Relaxed structures: amorphous SiO2/HfO2 with an oxide layer of 75% Ba and 25% Bi

Each slab has the added oxide between SiO2 below and HfO2 above. Learned potentials melted, quenched and relaxed it. DFT then relaxed only its middle, for up to 12 steps.

A slab (Ba6Bi2Hf24O105Si24), relaxed in r2SCAN:
161
Lattice="10.5 0 0 0 10.5 0 0 0 30" pbc="T T F"
O 4.816 9.271 5.433
O 5.303 1.534 5.559
O 7.318 10.379 5.644
O 2.946 6.941 5.656
O 1.127 8.597 5.747
O 5.71 4.229 5.86
Si 5.718 0.02 6.006
O 1.994 0.681 6.076
O 5.503 6.865 6.141
Si 4.252 7.87 6.149
O 0.053 6.23 6.223
Si 1.434 7.113 6.342
O 9.991 10.393 6.35
Si 5.011 2.874 6.441
O 3.381 3.003 6.407
O 7.854 5.862 6.359
O 0.699 2.908 6.516
O 8.59 2.023 6.634
Si 6.28 5.552 6.647
Si 1.025 9.971 6.575
Si 8.499 0.38 6.656
Si 2.096 2.129 6.832
Si 9.253 5.872 7.191
Si 9.8 2.844 7.363
O 5.594 0.103 7.63
O 3.852 8.416 7.615
O 9.397 4.352 7.73
O 5.571 2.79 7.986
O 1.685 7.072 7.961
O 1.512 9.627 8.105
O 8.112 10.235 8.099
O 6.005 5.307 8.248
O 2.183 1.842 8.437
O 9.069 6.907 8.454
Si 2.499 8.381 8.497
O 10.091 1.973 8.7
Si 6.66 10.375 8.811
Si 5.738 3.947 9.124
Si 0.955 1.964 9.557
O 6.481 8.954 9.619
O 7.029 3.371 9.95
Si 9.452 7.198 10.016
O 0.047 8.406 9.974
O 2.95 8.451 10.038
O 7.079 0.605 10.19
O 4.633 4.401 10.212
O 0.875 0.599 10.394
O 0.852 3.341 10.44
O 10.074 5.809 10.619
Ba 5.375 7.003 10.68
O 8.19 7.813 10.862
Si 7.639 9.55 10.901
Si 0.165 9.744 10.922
O 9.161 10.108 11.325
O 3.378 0.218 11.423
Si 10.412 4.361 11.359
Si 7.409 3.229 11.55
Si 2.864 9.207 11.549
O 8.962 3.671 11.697
O 4.088 2.629 11.906
Si 4.694 4.099 11.934
O 1.282 9.212 12.011
O 6.325 4.339 12.127
O 6.843 9.648 12.333
O 3.748 8.217 12.437
O 7.249 1.889 12.476
O 3.881 5.351 12.51
Si 3.664 1.26 12.679
O 0.727 4.664 12.71
Bi 2.036 6.466 12.983
Si 6.622 0.552 13.227
O 5.007 0.608 13.336
O 2.569 1.406 13.796
O 5.258 3.37 14.411
Ba 5.72 7.997 14.402
O 7.096 0.3 14.724
O 2.099 6.259 14.984
Ba 1.823 3.569 15.094
Ba 8.304 2.449 15.592
O 4.83 5.903 15.613
Si 5.238 4.297 15.738
O 7.689 7.244 15.653
Ba 4.338 1.059 15.998
O 3.738 8.684 15.961
O 10.299 3.861 16.417
Bi 9.356 6.345 16.355
O 6.685 4.085 16.516
O 3.914 3.71 16.565
Hf 3.337 6.89 16.654
Ba 7.132 9.048 17.632
O 2.404 5.51 18.033
O 9.419 7.73 17.97
O 4.756 7.582 18.07
O 1.9 7.942 18.114
O 8.665 2.621 18.191
O 8.726 5.248 18.191
O 5.031 10.436 18.207
O 9.22 10.457 18.198
O 5.375 2.55 18.315
O 1.798 2.858 18.285
O 1.886 10.486 18.343
Hf 10.414 3.721 18.463
O 5.329 5.099 18.557
Hf 3.649 3.84 18.659
Hf 6.986 3.86 18.673
Hf 0.225 9.192 18.718
Hf 3.532 9.178 18.735
O 7.122 7.561 19.679
Hf 5.39 1.182 19.849
Hf 8.752 1.168 19.807
Hf 1.898 6.517 19.821
Hf 8.864 6.569 19.831
Hf 1.815 1.376 19.86
Hf 5.338 6.591 19.854
O 10.486 2.352 19.978
O 0.171 5.128 20.02
O 3.587 2.372 20.083
O 7.088 2.415 20.127
O 0.149 7.7 20.142
O 3.547 7.722 20.21
O 7.093 10.411 20.229
O 3.489 5.124 20.328
O 7.222 5.121 20.317
O 0.139 10.377 20.348
O 3.588 10.384 20.349
O 1.854 1.028 21.953
O 5.35 1.025 21.954
O 8.854 1.024 21.959
O 1.856 6.278 21.961
O 5.351 6.274 21.963
O 8.851 6.274 21.963
O 8.851 8.998 22.15
O 8.854 3.747 22.154
O 1.848 3.751 22.155
O 5.35 3.75 22.155
O 1.85 9.002 22.158
O 5.352 8.997 22.153
Hf 0.101 4.863 22.448
Hf 3.6 4.864 22.448
Hf 7.103 4.864 22.445
Hf 0.1 10.114 22.44
Hf 3.603 10.112 22.441
Hf 7.101 10.113 22.44
Hf 1.851 2.275 23.54
Hf 5.349 2.277 23.538
Hf 8.852 2.278 23.541
Hf 1.851 7.528 23.545
Hf 5.352 7.526 23.545
Hf 8.852 7.53 23.542
O 0.109 0.982 23.913
O 3.603 0.982 23.912
O 7.094 0.985 23.91
O 0.107 6.235 23.917
O 3.602 6.231 23.922
O 7.103 6.234 23.919
O 0.099 3.422 23.973
O 3.597 3.422 23.969
O 7.103 3.424 23.965
O 0.097 8.675 23.967
O 3.603 8.672 23.966
O 7.102 8.675 23.966

A slab (Ba6Bi2Hf24O105Si24), relaxed in r2SCAN:
161
Lattice="10.5 0 0 0 10.5 0 0 0 30" pbc="T T F"
O 3.835 1.949 5.43
O 5.42 7.312 5.428
O 4.566 9.791 5.512
O 7.179 9.641 5.59
O 4.214 4.76 5.677
O 2.009 0.063 5.863
O 0.617 8.298 5.92
O 9.753 10.49 5.922
O 2.869 7.014 5.968
Si 5.799 8.831 5.995
Si 3.579 0.453 6.073
O 0.619 5.64 6.056
Si 4.319 6.324 6.172
O 7.817 1.751 6.279
Si 3.627 3.347 6.276
Si 8.202 0.136 6.402
Si 0.658 9.84 6.418
O 2.006 3.444 6.453
Si 1.352 7.005 6.516
O 9.778 3.491 6.564
Si 0.667 4.243 6.886
Si 8.435 2.931 7.264
O 5.976 8.555 7.588
O 3.978 0.544 7.651
O 4.425 3.103 7.671
O 7.401 4.099 7.787
O 4.625 6.351 7.775
O 0.725 9.852 8.027
O 8.092 10.269 7.997
O 1.272 7.04 8.149
Si 4.677 1.736 8.51
O 0.771 4.534 8.484
O 8.822 2.155 8.631
Si 5.634 7.336 8.601
O 6.238 1.427 8.834
Si 7.788 0.97 9.045
O 6.863 6.361 9.05
Si 6.965 4.767 9.208
Si 1.388 5.856 9.251
Si 1.155 9.509 9.555
O 2.578 8.81 9.807
O 3.897 1.919 9.928
O 2.851 6.107 9.884
O 4.919 7.853 9.932
O 5.545 4.401 9.963
O 1.012 0.537 10.146
O 8.094 4.369 10.316
O 0.286 6.065 10.414
O 0.071 8.666 10.488
O 8.034 0.497 10.564
Si 3.404 7.584 10.763
Si 3.527 2.239 11.447
Si 0.507 7.357 11.367
Si 5.063 4.877 11.462
Si 0.955 1.006 11.667
O 1.915 2.343 11.772
O 4.433 6.306 11.813
Si 7.861 4.08 11.884
O 2.035 7.402 11.887
O 4.135 3.637 12.027
O 3.988 8.859 11.994
Si 8.336 0.998 12.093
O 9.973 1.29 12.26
O 7.7 2.515 12.268
Ba 6.721 8.206 12.34
O 4.063 1.032 12.405
O 6.483 4.843 12.351
O 10.01 7.084 12.608
O 1.703 10.379 12.576
O 9.087 4.592 12.78
Si 3.317 10.097 12.772
O 7.729 0.028 13.167
Si 9.941 5.762 13.572
O 0.739 5.052 14.217
Ba 3.321 7.041 14.316
O 3.472 9.881 14.356
O 5.864 7.9 14.597
O 8.962 6.26 14.765
Ba 2.758 3.187 14.952
Ba 9.038 2.836 15.098
O 1.005 7.972 15.255
Ba 5.842 10.085 15.845
Bi 1.901 9.86 15.943
Ba 6.583 6.179 16.151
O 3.811 4.896 16.321
Bi 10.33 6.678 16.376
O 8.11 1.25 16.612
O 3.139 1.269 16.593
O 3.397 8.55 16.62
O 8.698 4.572 16.898
O 8.87 8.098 16.951
Hf 3.552 4.855 18.272
O 4.807 6.676 18.259
O 4.466 2.977 18.408
O 1.96 3.306 18.354
O 1.865 9.886 18.39
Hf 8.185 1.276 18.536
O 2.188 6.519 18.481
O 7.035 9.958 18.47
O 4.432 10.15 18.505
Hf 3.254 1.37 18.582
O 7.05 3.038 18.563
Hf 3.458 8.277 18.616
O 7.562 6.5 18.711
Hf 8.45 4.518 18.819
Hf 8.456 8.489 18.831
O 9.595 2.671 19.125
O 9.543 10.349 19.146
O 10.213 5.073 19.646
O 10.196 8.007 19.744
Hf 0.826 3.237 19.964
O 4.766 4.877 20.03
Hf 5.978 6.555 20.031
Hf 0.759 9.88 20.011
Hf 5.732 3.045 20.085
Hf 1.021 6.511 20.107
Hf 5.758 10.11 20.099
O 4.795 8.275 20.221
O 1.707 1.311 20.284
O 4.581 1.334 20.332
O 7.179 1.254 20.488
O 2.12 8.318 20.505
O 7.251 4.736 20.573
O 2.073 4.782 20.597
O 7.299 8.332 20.562
O 0.845 3.038 22.189
O 6.09 3.054 22.188
O 0.848 6.541 22.191
O 6.093 6.544 22.189
O 0.842 10.047 22.184
O 6.092 10.042 22.181
O 3.369 3.048 22.388
O 8.618 3.048 22.383
O 3.372 6.545 22.384
O 8.624 6.542 22.378
O 3.369 10.047 22.376
O 8.616 10.043 22.387
Hf 2.253 1.296 22.67
Hf 7.506 1.296 22.67
Hf 2.256 4.796 22.675
Hf 7.503 4.796 22.673
Hf 2.256 8.296 22.668
Hf 7.505 8.291 22.669
Hf 4.84 3.047 23.774
Hf 10.09 3.043 23.772
Hf 4.841 6.546 23.774
Hf 10.089 6.542 23.771
Hf 4.839 10.046 23.764
Hf 10.092 10.043 23.769
O 0.883 1.291 24.143
O 6.132 1.297 24.136
O 0.883 4.792 24.145
O 6.134 4.799 24.148
O 0.883 8.298 24.138
O 6.133 8.296 24.141
O 3.692 1.294 24.195
O 8.943 1.297 24.197
O 3.692 4.799 24.205
O 8.942 4.796 24.2
O 3.693 8.3 24.195
O 8.943 8.289 24.197

A slab (Ba6Bi2Hf24O105Si24), relaxed in r2SCAN:
161
Lattice="10.5 0 0 0 10.5 0 0 0 30" pbc="T T F"
O 3.696 0.195 5.433
O 1.957 2.213 5.471
O 0.95 10.071 5.52
O 6.264 9.827 5.633
O 7.103 7.134 5.807
O 8.821 9.131 5.816
Si 2.177 0.62 5.893
O 6.562 4.452 5.901
O 9.173 5.46 5.897
O 1.336 4.87 5.987
O 0.394 7.495 6.148
O 3.919 3.954 6.246
Si 5.102 0.3 6.29
Si 2.313 3.588 6.337
Si 7.601 5.665 6.344
Si 7.304 8.705 6.261
Si 10.387 9.056 6.304
O 5.554 1.892 6.41
Si 0.138 5.901 6.498
Si 5.445 3.518 6.704
O 2.238 0.575 7.502
O 10.259 9.547 7.847
O 4.855 10.169 7.774
O 2.057 3.175 7.885
O 6.982 8.707 7.875
O 7.612 5.646 7.966
O 0.058 5.784 8.112
O 5.776 3.847 8.294
Si 1.889 1.726 8.569
Si 5.565 8.991 8.64
O 4.657 7.613 8.679
O 0.335 1.472 8.966
Si 6.919 4.729 9.098
O 2.75 5.731 9.15
Si 10.296 10.442 9.175
Si 1.118 5.712 9.448
Si 4.223 6.422 9.787
O 2.779 1.72 9.866
O 5.792 5.645 9.871
O 8.855 10.464 9.934
O 8.112 4.436 10.103
O 5.941 9.49 10.113
O 0.855 9.641 10.132
O 0.36 4.427 10.2
O 0.837 7.048 10.37
Ba 8.284 7.582 10.509
O 9.098 2.34 10.922
Si 9.464 3.908 10.913
Si 1.102 8.451 11.23
Si 8.606 0.863 11.318
O 4.006 6.72 11.29
O 4.572 1.014 11.412
Si 3.181 1.896 11.443
Si 5.633 10.35 11.491
O 7.07 0.585 11.742
O 3.423 3.368 11.949
O 2.46 8.679 12.05
O 10.276 8.451 12.194
O 2.025 1.153 12.322
O 9.46 4.49 12.384
O 9.534 0.385 12.499
O 5.164 9.211 12.538
Ba 5.424 4.916 12.644
O 7.791 6.576 12.553
Si 3.661 8.851 13.196
Si 9.91 9.563 13.393
Si 8.65 5.523 13.487
Si 1.984 0.626 13.897
Ba 1.695 4.152 13.996
O 3.344 10.217 14.023
O 0.822 9.96 14.06
O 3.914 7.644 14.197
O 7.546 4.725 14.322
O 9.869 6.153 14.3
O 8.81 9.23 14.452
O 1.709 1.778 14.919
O 4.54 5.255 14.882
Ba 6.786 7.791 15.161
O 2.136 6.036 15.47
Si 3.655 6.493 15.482
Bi 10.196 6.004 16.57
Ba 6.312 4.444 16.65
O 4.474 7.114 16.746
Ba 10.36 10.048 16.702
Bi 6.193 0.726 16.753
O 8.262 6.954 16.931
O 7.862 1.904 17.034
O 4.804 2.186 17.015
O 0.737 7.694 17.06
O 6.31 8.591 18.651
O 6.184 0.751 18.83
O 2.718 3.434 18.834
O 9.864 3.404 18.807
O 6.27 6.03 18.808
O 2.812 8.698 18.77
O 9.674 8.711 18.839
O 2.69 0.938 18.88
O 9.921 0.896 18.863
O 9.872 6.149 18.879
O 2.746 6.188 18.857
O 6.328 3.29 18.955
Hf 4.492 7.424 18.97
Hf 4.419 2.248 19.138
Hf 8.155 2.242 19.144
Hf 8.008 7.422 19.061
Hf 1.108 7.531 19.122
Hf 1.069 2.268 19.344
Hf 6.291 4.782 20.402
Hf 9.815 4.829 20.405
Hf 2.791 4.873 20.375
Hf 6.26 9.94 20.388
Hf 9.739 10.037 20.402
Hf 2.811 10.055 20.352
O 4.552 8.881 20.52
O 4.504 3.706 20.59
O 8.104 3.701 20.611
O 7.975 8.893 20.616
O 1.03 8.987 20.563
O 1.044 3.707 20.737
O 4.525 0.956 20.792
O 8.038 0.957 20.75
O 1.044 6.248 20.829
O 4.538 6.236 20.758
O 8.042 6.222 20.771
O 1.032 0.987 20.889
O 2.787 5.085 22.498
O 6.288 5.084 22.494
O 9.784 5.083 22.497
O 2.779 10.334 22.497
O 6.284 10.334 22.498
O 9.782 10.333 22.499
O 2.788 2.361 22.698
O 6.29 2.362 22.695
O 9.787 2.362 22.696
O 2.787 7.613 22.692
O 6.285 7.612 22.689
O 9.787 7.611 22.692
Hf 1.036 1.25 22.983
Hf 8.037 1.249 22.984
Hf 4.539 1.251 22.982
Hf 1.037 6.5 22.979
Hf 4.536 6.5 22.977
Hf 8.036 6.5 22.977
Hf 2.788 3.835 24.084
Hf 6.29 3.839 24.082
Hf 9.787 3.835 24.084
Hf 2.785 9.087 24.082
Hf 6.285 9.084 24.081
Hf 9.785 9.086 24.082
O 1.036 2.689 24.512
O 4.54 2.692 24.509
O 8.038 2.692 24.509
O 1.038 5.131 24.452
O 4.539 5.132 24.451
O 8.037 5.135 24.455
O 1.036 7.94 24.504
O 4.536 7.94 24.505
O 8.034 7.941 24.501
O 1.034 10.381 24.456
O 4.533 10.382 24.454
O 8.035 10.382 24.459

A slab (Ba6Bi2Hf24O105Si24), relaxed in r2SCAN:
161
Lattice="10.5 0 0 0 10.5 0 0 0 30" pbc="T T F"
O 8.274 3.358 5.35
O 6.327 1.685 5.431
O 5.627 4.313 5.665
O 10.084 5.055 5.759
O 4.597 10.316 5.791
O 1.891 0.118 5.89
Si 6.782 3.162 5.922
O 0.167 2.249 6.064
Si 9.652 3.538 6.206
O 1.067 7.062 6.212
O 9.02 7.674 6.231
O 9.786 10.264 6.191
O 7.184 9.766 6.293
Si 5.993 0.391 6.359
O 3.271 8.268 6.431
O 3.303 5.57 6.506
Si 3.222 9.884 6.511
Si 0.534 0.724 6.593
Si 10.114 6.482 6.569
Si 8.67 9.215 6.722
Si 4.653 4.762 6.931
Si 2.508 6.942 6.923
O 6.888 3.154 7.55
O 4.352 3.371 7.767
O 9.363 3.619 7.789
O 5.704 0.952 7.883
O 5.41 5.811 7.897
O 3.261 10.345 8.063
O 0.81 0.624 8.223
O 9.987 6.098 8.161
O 8.748 9.251 8.343
Si 5.638 2.513 8.356
O 2.224 7.022 8.516
Si 9.175 4.836 8.828
O 6.569 7.898 8.841
Si 2.168 0.381 9.113
O 7.698 5.417 9.092
Si 6.348 6.304 9.097
Si 7.758 8.804 9.517
O 5.828 2.651 9.946
Si 2.072 7.812 9.909
O 1.722 9.434 9.926
O 2.57 1.609 10.037
O 9.953 4.533 10.2
O 7.249 10.209 10.161
O 5.637 6.279 10.592
O 1.02 6.765 10.61
O 3.493 7.715 10.604
O 8.439 7.936 10.726
O 1.975 4.142 10.804
Si 0.737 5.192 10.944
Si 2.478 2.657 11.327
Si 4.83 7.444 11.421
O 5.606 8.842 11.53
Si 5.646 2.557 11.574
Si 6.612 10.085 11.648
O 4.033 2.808 11.838
O 5.893 0.964 12.049
Si 8.269 7.959 12.377
O 1.615 2.047 12.507
O 0.26 5.292 12.497
O 6.486 3.455 12.553
O 7.82 9.565 12.647
O 4.331 7.09 12.947
O 9.8 7.847 13.02
O 7.378 6.888 13.077
O 1.761 7.429 13.183
O 3.206 9.597 13.167
Ba 0.654 10.287 13.193
Si 0.383 6.641 13.418
Si 3.185 8.098 13.684
Ba 3.912 1.387 14.323
Ba 5.826 5.267 14.305
Ba 9.374 3.628 14.47
O 0.149 6.059 14.869
O 3.219 7.913 15.274
O 1.851 0.118 15.505
O 9.65 0.696 15.625
O 4.152 3.695 15.895
O 7.89 5.283 15.926
O 0.887 3.127 15.969
Ba 8.994 7.677 15.998
O 6.867 8.954 16.273
Ba 2.091 5.454 16.523
O 4.587 10.452 16.511
O 7.708 2.716 16.644
Hf 0.771 1.381 16.724
Hf 2.676 9.29 16.834
O 1.061 8.139 17.137
Si 5.579 9.319 17.097
Bi 8.17 0.731 17.173
O 4.531 8.088 17.45
Hf 7.772 4.448 17.682
Bi 4.37 2.841 17.814
O 2.172 0.652 18.04
O 9.894 1.365 18.28
O 9.291 9.049 18.295
O 5.897 4.405 18.497
O 8.354 6.253 18.545
O 2.729 3.948 18.575
O 6.059 9.642 18.699
O 9.366 3.884 18.894
O 2.617 8.932 18.969
Hf 0.547 8.245 19.18
O 0.974 6.236 19.425
Hf 7.895 8.201 19.428
Hf 4.415 8.095 19.505
O 6.188 7.115 19.861
O 4.306 1.307 19.968
O 7.668 1.593 20.014
O 3.757 6.338 19.967
Hf 9.668 2.236 20.088
Hf 2.442 0.317 20.183
Hf 2.374 4.885 20.275
Hf 9.508 5.5 20.27
O 0.985 1.612 20.416
Hf 5.772 5.231 20.392
O 9.463 7.501 20.402
Hf 6.069 0.478 20.452
O 7.667 4.577 20.839
O 0.935 9.407 20.754
O 0.483 4.146 20.883
O 4.199 4.085 20.916
O 7.45 9.441 20.893
O 4.293 9.472 20.906
O 2.417 0.254 22.508
O 5.918 0.258 22.509
O 9.409 0.259 22.509
O 2.417 5.505 22.512
O 5.919 5.51 22.514
O 9.41 5.51 22.514
O 2.421 2.979 22.703
O 5.922 2.981 22.709
O 9.42 2.983 22.707
O 2.42 8.228 22.705
O 5.92 8.231 22.709
O 9.419 8.231 22.707
Hf 0.67 4.094 22.995
Hf 4.17 4.095 22.994
Hf 7.67 4.099 22.998
Hf 0.67 9.343 22.991
Hf 4.172 9.344 22.992
Hf 7.669 9.348 22.995
Hf 2.42 1.507 24.09
Hf 5.921 1.508 24.094
Hf 9.419 1.509 24.093
Hf 2.42 6.758 24.095
Hf 5.921 6.759 24.099
Hf 9.418 6.76 24.098
O 0.667 0.213 24.46
O 4.169 0.213 24.463
O 7.668 0.215 24.471
O 0.671 2.655 24.52
O 4.17 2.654 24.52
O 7.671 2.656 24.521
O 0.669 5.464 24.466
O 4.17 5.463 24.468
O 7.668 5.466 24.476
O 0.671 7.906 24.52
O 4.169 7.906 24.522
O 7.671 7.907 24.523

A slab (Ba6Bi2Hf24O105Si24), relaxed in r2SCAN:
161
Lattice="10.5 0 0 0 10.5 0 0 0 30" pbc="T T F"
O 10.432 10.447 5.185
O 2.629 0.649 5.286
O 0.204 5.222 5.283
O 7.85 9.579 5.308
O 2.8 4.302 5.402
O 0.784 2.546 5.463
O 5.471 4.987 5.514
O 8.093 5.905 5.474
O 9.876 7.841 5.636
O 6.049 7.687 5.667
O 5.212 10.276 5.682
Si 1.084 0.961 5.766
Si 1.238 4.073 5.864
Si 9.383 9.387 5.878
O 4.524 2.376 5.998
Si 6.55 6.152 5.981
Si 9.622 6.257 5.983
Si 4.257 4.004 6.098
Si 6.425 9.243 6.066
Si 4.026 0.804 6.154
O 1.032 0.646 7.354
O 1.184 4.244 7.476
O 9.28 9.691 7.483
O 6.723 6.075 7.575
O 9.85 6.064 7.602
O 3.598 0.367 7.688
O 4.113 4.438 7.655
O 6.734 9.429 7.668
Si 8.024 10.09 8.432
Si 2.177 0.593 8.476
O 7.815 1.216 8.522
Si 0.467 5.274 8.496
O 5.628 2.714 8.801
Si 7.343 7.142 8.956
Si 4.647 4.001 9.106
O 1.243 6.571 9.136
O 1.957 9.499 9.134
O 8.2 8.589 9.309
O 1.628 1.575 9.603
Si 6.925 2.112 9.559
O 5.972 7.644 9.617
O 10.209 4.447 9.663
O 3.457 7.412 9.72
Si 1.931 7.984 9.826
O 8.055 5.987 9.866
O 5.155 5.262 10.011
O 7.834 3.312 10.141
O 3.498 3.441 10.086
Si 4.798 6.847 10.32
Si 8.773 4.638 10.415
O 6.423 1.076 10.675
Si 1.59 1.41 11.213
O 1.422 8.044 11.341
O 3.194 1.267 11.62
Si 3.246 2.922 11.583
O 1.577 3.003 11.776
O 0.491 0.492 11.875
O 4.854 7.089 11.938
O 8.998 4.682 12.002
Si 6.594 0.483 12.184
O 8.056 10.193 12.241
O 5.475 9.802 12.405
O 4.159 3.631 12.674
Ba 0.729 6.011 12.726
O 7.09 7.779 12.899
Si 5.473 8.253 12.97
O 6.655 1.676 13.235
Ba 6.608 5.072 13.177
Ba 9.277 2.212 13.286
O 9.712 8.372 13.304
Si 8.188 8.962 13.349
Bi 0.975 9.591 13.481
Si 3.729 3.674 14.316
O 2.367 4.542 14.303
O 4.766 8.165 14.375
O 0.164 0.571 14.703
O 7.724 9.422 14.779
O 3.604 2.192 14.927
O 4.978 4.479 14.922
O 1.258 7.035 15.33
Ba 5.78 0.386 15.564
O 9.928 5.108 15.66
O 8.826 2.758 15.895
O 7.287 4.983 15.937
O 1.173 2.917 16.138
Hf 1.468 5.022 16.13
Bi 2.981 7.937 16.232
Si 8.703 4.312 16.444
Ba 9.026 7.623 16.465
Hf 10.212 1.368 16.624
O 3.386 5.954 16.656
O 3.422 0.131 16.777
Hf 2.849 2.053 16.896
O 9.347 10.104 16.943
Hf 5.406 4.927 16.952
O 3.907 3.606 17.273
O 6.592 1.08 17.953
O 8.79 4.667 18.031
O 1.268 1.189 18.063
O 1.281 4.879 18.07
O 1.644 8.656 18.055
O 5.515 6.467 18.195
O 7.361 8.613 18.183
O 9.252 1.739 18.388
O 6.092 3.817 18.616
Hf 8.161 10.416 18.56
Hf 2.994 10.164 18.749
O 4.378 8.866 19.022
O 3.872 1.491 19.111
O 9.786 6.96 19.072
Hf 6.074 7.917 19.481
Ba 3.615 4.968 19.621
Hf 0.129 5.172 19.598
Hf 5.796 1.681 19.668
Hf 0.459 8.405 19.695
Hf 0.157 1.692 19.823
O 9.687 10.065 19.828
Hf 7.629 4.369 19.874
O 9.509 3.536 20.145
O 1.544 3.166 20.238
O 1.565 6.635 20.214
O 6.737 10.356 20.222
O 1.663 10.189 20.297
O 7.241 6.37 20.371
O 7.006 2.791 20.8
O 5.541 8.291 21.615
O 0.195 5.074 21.828
O 5.34 5.169 21.833
O 0.186 1.34 21.895
O 0.205 8.327 21.878
O 5.52 1.423 22.032
O 2.786 4.927 22.034
O 2.708 8.389 21.974
O 2.725 1.271 22.12
Hf 1.885 3.134 22.261
O 7.98 4.627 22.323
Hf 1.679 6.589 22.28
Hf 1.597 10.085 22.344
Hf 6.712 10.084 22.267
Hf 6.921 6.454 22.451
O 7.956 8.479 22.494
O 8.031 0.995 22.919
Hf 6.833 2.932 23.41
Hf 4.196 8.362 23.389
Hf 9.559 4.813 23.508
Hf 4.315 5.062 23.543
Hf 9.618 8.154 23.545
Hf 4.247 1.175 23.641
Hf 9.792 1.475 23.64
O 3.472 3.139 23.712
O 0.556 3.138 23.787
O 0.365 6.565 23.849
O 5.544 6.891 23.825
O 5.491 9.898 23.837
O 3.052 6.679 23.878
O 8.425 6.505 23.968
O 2.941 10.022 23.95
O 10.464 10.05 23.993
O 8.643 3.085 24.349
O 6.004 4.418 24.329
O 5.773 1.866 24.649

A slab (Ba6Bi2Hf24O105Si24), relaxed in r2SCAN:
161
Lattice="10.5 0 0 0 10.5 0 0 0 30" pbc="T T F"
O 8.019 7.15 5.319
O 6.321 9.27 5.424
O 5.318 6.712 5.571
O 4.869 4.063 5.712
O 8.17 0.663 5.774
O 5.598 1.404 5.946
Si 6.573 7.713 5.897
O 0.346 6.641 5.966
O 3.066 2.214 6.124
Si 6.651 0.181 6.211
O 2.818 5.676 6.217
Si 4.449 5.534 6.311
O 0.367 1.914 6.362
Si 4.62 2.615 6.444
Si 9.285 6.987 6.357
O 8.524 3.012 6.543
Si 9.27 1.555 6.639
O 1.88 10.378 6.689
Si 1.857 1.486 6.921
Si 1.638 6.504 6.968
O 9.398 8.479 7.01
O 8.886 5.684 7.24
O 2.342 7.92 7.288
O 6.735 7.722 7.517
Si 8.494 4.187 7.656
O 6.513 10.289 7.809
O 4.791 5.529 7.907
Si 1.972 9.331 7.923
O 9.37 0.597 7.963
O 4.869 2.918 8.045
Si 9.541 9.507 8.266
O 7.057 4.287 8.356
O 1.124 5.967 8.434
O 2.27 1.735 8.509
Si 6.81 8.898 8.627
O 9.59 3.572 8.684
Si 5.484 4.293 8.701
O 0.569 9.319 8.759
O 3.149 9.835 8.915
O 8.35 9.075 9.269
Si 2.631 0.665 9.768
O 5.937 8.543 9.901
Si 1.572 5.763 10
Si 9.509 4.13 10.231
O 2.971 5.075 10.155
O 5.615 4.403 10.329
O 8.279 5.231 10.473
O 0.414 4.758 10.644
O 4.046 0.862 10.704
O 1.454 0.703 10.804
O 1.383 7.155 10.876
O 9.123 2.914 11.242
Si 6.811 5.152 11.197
Si 6.183 8.256 11.503
O 6.248 6.592 11.655
Ba 9.687 10.002 11.737
Ba 3.39 3.374 11.759
Si 4.381 0.063 12.106
O 4.795 8.984 12.104
O 7.431 8.874 12.214
O 7.056 4.141 12.475
Si 1.201 7.254 12.509
Si 8.398 3.165 12.695
O 5.595 0.915 12.778
O 10.184 7.462 12.943
O 3.167 0.337 13.138
O 8.033 1.621 13.105
O 1.884 5.898 13.112
O 2.051 8.522 13.129
O 0.551 0.206 13.806
O 9.326 3.882 13.756
Si 6.707 1.09 13.931
Si 1.965 9.977 13.864
O 2.963 3.86 14.274
Si 2.871 5.478 14.349
O 4.329 6.128 14.341
Ba 8.665 6.278 14.482
Ba 0.756 2.522 14.84
O 7.109 10.37 14.949
O 6.377 2.213 15.057
Ba 4.748 8.369 15.347
O 2.469 9.902 15.416
O 2.159 5.903 15.776
Ba 5.05 4.259 16.276
Hf 7.611 1.183 16.536
O 10.053 4.762 16.503
O 6.289 6.723 16.639
O 9.391 1.944 16.652
Bi 1.184 9.501 17.182
O 2.484 3.291 17.316
Hf 1.359 4.942 17.312
O 7.058 2.875 17.469
O 2.851 8.397 17.63
Hf 9.026 3.622 17.874
O 7.512 0.454 18.376
O 1.746 0.616 18.503
Hf 6.594 6.892 18.544
O 8.027 8.164 18.54
O 7.917 5.259 18.613
O 4.664 0.82 18.833
O 4.615 5.898 18.825
O 1.641 6.205 18.827
O 4.825 3.277 18.905
O 0.296 3.957 18.933
Hf 3.082 2.169 18.951
Hf 3.321 7.43 19.299
O 0.099 9.114 19.348
Hf 6.463 2.083 19.409
O 5.211 8.412 19.449
O 8.431 2.907 19.705
Bi 8.519 9.652 19.925
O 2.744 3.643 20.321
Hf 4.609 10.089 20.437
Hf 4.646 4.663 20.46
Hf 1.185 5.014 20.459
O 2.837 8.939 20.515
Hf 1.209 10.339 20.459
Hf 8.018 4.695 20.599
O 6.447 6.045 20.81
O 6.307 0.681 20.909
O 2.977 0.99 20.864
O 6.304 3.506 20.882
O 10.091 0.811 20.969
O 9.852 5.72 20.958
O 2.988 6.109 20.977
O 1.179 4.857 22.612
O 4.674 4.858 22.615
O 8.183 4.861 22.614
O 1.174 10.108 22.607
O 4.684 10.109 22.608
O 8.178 10.11 22.607
O 1.182 2.136 22.795
O 4.677 2.137 22.8
O 8.18 2.136 22.801
O 1.179 7.383 22.805
O 4.679 7.385 22.803
O 8.177 7.385 22.803
Hf 2.928 1.019 23.086
Hf 6.428 1.02 23.089
Hf 9.93 1.017 23.087
Hf 2.928 6.266 23.097
Hf 6.427 6.269 23.094
Hf 9.928 6.266 23.097
Hf 1.181 3.601 24.193
Hf 4.678 3.602 24.196
Hf 8.181 3.602 24.194
Hf 1.179 8.852 24.192
Hf 4.679 8.853 24.191
Hf 8.178 8.856 24.192
O 2.928 2.449 24.621
O 6.428 2.455 24.617
O 9.932 2.452 24.614
O 2.924 4.892 24.571
O 6.429 4.895 24.565
O 9.933 4.894 24.572
O 2.931 7.702 24.623
O 6.427 7.705 24.621
O 9.927 7.705 24.62
O 2.926 10.143 24.554
O 6.431 10.148 24.563
O 9.928 10.146 24.562
